Crystal record: Nb3HfSi2Sn2 (P-6m2)

Nb3HfSi2Sn2 was built from Nb3TiC2Sn2 (P3m1; itself a constructed crystal) by replacing C by Si, then rearranging the Ti and Nb atoms into a pattern of space group P-6m2, then replacing Ti by Hf.

We optimised the atoms and lattice with plane-wave r2SCAN in our DFT code, keeping the symmetry. For comparison we relaxed it with the hybrid HSE06 (our DFT code), PBEsol (our DFT code) and the machine-learned potential PET-OMat-S.

Computing times, on virtual CPUs of a shared Intel Xeon server
Method | k-points | One run
r2SCAN (our DFT code) | 9×9×1 | 1.7 min on 1 CPU
r2SCAN (VASP) | 9×9×1 | not given
PBEsol (our DFT code) | 9×9×1 | 66 s on 1 CPU
r2SCAN (our DFT code, second run) | 9×9×1 | 99 s on 1 CPU
OFR2 (VASP) | 9×9×1 | not given
HSEsol (our DFT code) | 9×9×1 | 2.5 min on 6 CPUs
HSE06 (our DFT code) | 9×9×1 | 2.1 min on 6 CPUs
PET-OMat-S | n/a | under 1 s on 1 CPU
One run is the wall time to compute the 16-atom cell from scratch, at fixed geometry with those k-points, plus any analysis of its bands, orbitals and charges, which differs between methods.

HSE06 tends to make a metal's bands too wide and its moments too large, so a GGA is often nearer to measurement. The density of states is a broadened average over interpolated bands, and can be 20% or more from the value at the Fermi level itself.

Hexagonal, P-6m2 (No. 187), with a = 3.668 Å, c = 27.022 Å
Si 2h (1/3, 2/3, 0.1223), 2h (1/3, 2/3, 0.3773)
Hf 2i (2/3, 1/3, 0.3218)
Nb 2i (2/3, 1/3, 0.1721), 2g (0, 0, 0.0724), 2g (0, 0, 0.4276)
Sn 1e (2/3, 1/3, 0), 1f (2/3, 1/3, 1/2), 2g (0, 0, 0.2442)

At 0 K, PBEsol finds no imaginary vibration at the zone centre.

Formation energy (eV/atom): r2SCAN gives −0.303, HSE06 gives −0.341, PBEsol gives −0.322, PET-OMat-S gives −0.277
Volume per atom (Å³): r2SCAN gives 19.68, HSE06 gives 19.42, PBEsol gives 19.20, PET-OMat-S gives 19.95
Bulk modulus (GPa): PET-OMat-S gives 127
Density of states within 0.4 eV of E_F (states/eV per atom): r2SCAN gives 0.46, HSE06 gives 0.38, PBEsol gives 0.48
Highest phonon at Γ (cm⁻¹): PBEsol gives 425, PET-OMat-S gives 421

It has no band gap in r2SCAN, and the states at the Fermi level are mainly Nb d. It has none in HSEsol or HSE06 either.